Relaxed surfaces of HgN2O6 (Ccce)

Miller indices refer to the conventional cell with roughly a = 5.5 Å, b = 13.2 Å, c = 5.5 Å. A slab's termination, or an adsorbate's site, needn't be the most stable one. Unless it was free, the lattice is the bulk crystal's, which may come from another functional.

A (010) slab (4 Hg, 8 N and 24 O atoms), relaxed in r2SCAN+rVV10 with the first 14 atoms held:
36
Lattice="5.3751 0 0 0 5.444 0 0 0 27.3366" pbc="T T F"
N 0 0 11.709
N 2.688 2.722 11.709
O 0.784 0.78 12.371
O 3.472 1.942 12.371
O 1.903 3.502 12.371
O 4.591 4.664 12.371
Hg 2.688 0 13.668
Hg 0 2.722 13.668
O 4.591 0.78 14.965
O 1.903 1.942 14.965
O 3.472 3.502 14.965
O 0.784 4.664 14.965
N 0 0 15.628
N 2.688 2.722 15.628
O 2.746 1.081 5.926
O 2.629 4.363 5.926
N 2.688 0 6.57
Hg 2.688 2.722 7.595
O 2.688 0 7.816
O 0.771 1.943 8.415
O 4.604 3.501 8.415
N 0 2.722 9.081
O 0 2.722 10.287
O 0 0 10.515
O 2.688 2.722 10.512
O 0 0 16.825
O 2.688 2.722 16.821
O 2.688 0 17.05
N 2.688 0 18.256
O 1.916 0.779 18.921
O 3.459 4.665 18.921
O 0 2.722 19.52
Hg 0 0 19.741
N 0 2.722 20.767
O 5.316 1.641 21.411
O 0.059 3.803 21.411

A (010) slab (4 Hg, 8 N and 24 O atoms), relaxed in r2SCAN+rVV10 with the first 16 atoms held:
36
Lattice="5.3751 0 0 0 5.444 0 0 0 27.0476" pbc="T T F"
O 4.591 0.78 11.521
O 1.903 1.942 11.521
O 3.472 3.502 11.521
O 0.784 4.664 11.521
N 0 0 12.184
N 2.688 2.722 12.184
O 0 0 13.379
O 2.688 2.722 13.379
O 2.688 0 13.668
O 0 2.722 13.668
N 2.688 0 14.864
N 0 2.722 14.864
O 1.903 0.78 15.526
O 4.591 1.942 15.526
O 0.784 3.502 15.526
O 3.472 4.664 15.526
O 0 0 7.053
O 2.688 2.722 7.053
N 0 0 8.245
N 2.688 2.722 8.245
O 0.783 0.784 8.914
O 3.471 1.938 8.914
O 1.905 3.506 8.914
O 4.592 4.66 8.914
Hg 2.688 0 10.225
Hg 0 2.722 10.225
Hg 0 0 16.822
Hg 2.688 2.722 16.822
O 3.471 0.784 18.134
O 0.783 1.938 18.134
O 4.592 3.506 18.134
O 1.905 4.66 18.134
N 2.688 0 18.802
N 0 2.722 18.802
O 2.688 0 19.995
O 0 2.722 19.995

A (010) slab (6 Hg, 12 N and 36 O atoms), relaxed in r2SCAN+rVV10 with the first 22 atoms held:
54
Lattice="5.3751 0 0 0 5.444 0 0 0 33.6459" pbc="T T F"
O 0 0 13.379
O 2.688 2.722 13.379
O 2.688 0 13.668
O 0 2.722 13.668
N 2.688 0 14.864
N 0 2.722 14.864
O 1.903 0.78 15.526
O 4.591 1.942 15.526
O 0.784 3.502 15.526
O 3.472 4.664 15.526
Hg 0 0 16.823
Hg 2.688 2.722 16.823
O 3.472 0.78 18.12
O 0.784 1.942 18.12
O 4.591 3.502 18.12
O 1.903 4.664 18.12
N 2.688 0 18.782
N 0 2.722 18.782
O 2.688 0 19.978
O 0 2.722 19.978
O 0 0 20.267
O 2.688 2.722 20.267
O 0 0 7.053
O 2.688 2.722 7.053
N 0 0 8.245
N 2.688 2.722 8.245
O 0.783 0.784 8.914
O 3.471 1.938 8.914
O 1.905 3.506 8.914
O 4.592 4.66 8.914
Hg 2.688 0 10.225
Hg 0 2.722 10.225
O 4.591 0.78 11.521
O 1.903 1.942 11.521
O 3.472 3.502 11.521
O 0.784 4.664 11.521
N 0 0 12.184
N 2.688 2.722 12.184
N 0 0 21.462
N 2.688 2.722 21.462
O 0.784 0.78 22.124
O 3.472 1.942 22.124
O 1.903 3.502 22.124
O 4.591 4.664 22.124
Hg 2.688 0 23.42
Hg 0 2.722 23.42
O 4.592 0.784 24.732
O 1.905 1.938 24.732
O 3.471 3.506 24.732
O 0.783 4.66 24.732
N 0 0 25.4
N 2.688 2.722 25.4
O 0 0 26.593
O 2.688 2.722 26.593
